Relaxed structures: Mn4FeAl2O

In Mn4FeAl2O, every Mn atom was replaced by Cr or Hf. Each began in the structure of Mn4FeAl2O, and the atoms and the lattice relaxed within its symmetry.

Hf4FeAl2O (P-3m1), spin-polarized, relaxed in r2SCAN (VASP) (doubtful):
{"group": "P-3m1", "cell": {"a": 3.086, "c": 16.247}, "sites": [["Al", "2d", "1/3", "2/3", 0.7294], ["Fe", "1a", 0, 0, 0], ["Hf", "2d", "1/3", "2/3", 0.1237], ["Hf", "2d", "1/3", "2/3", 0.4107], ["O", "1b", 0, 0, 0.5]]}
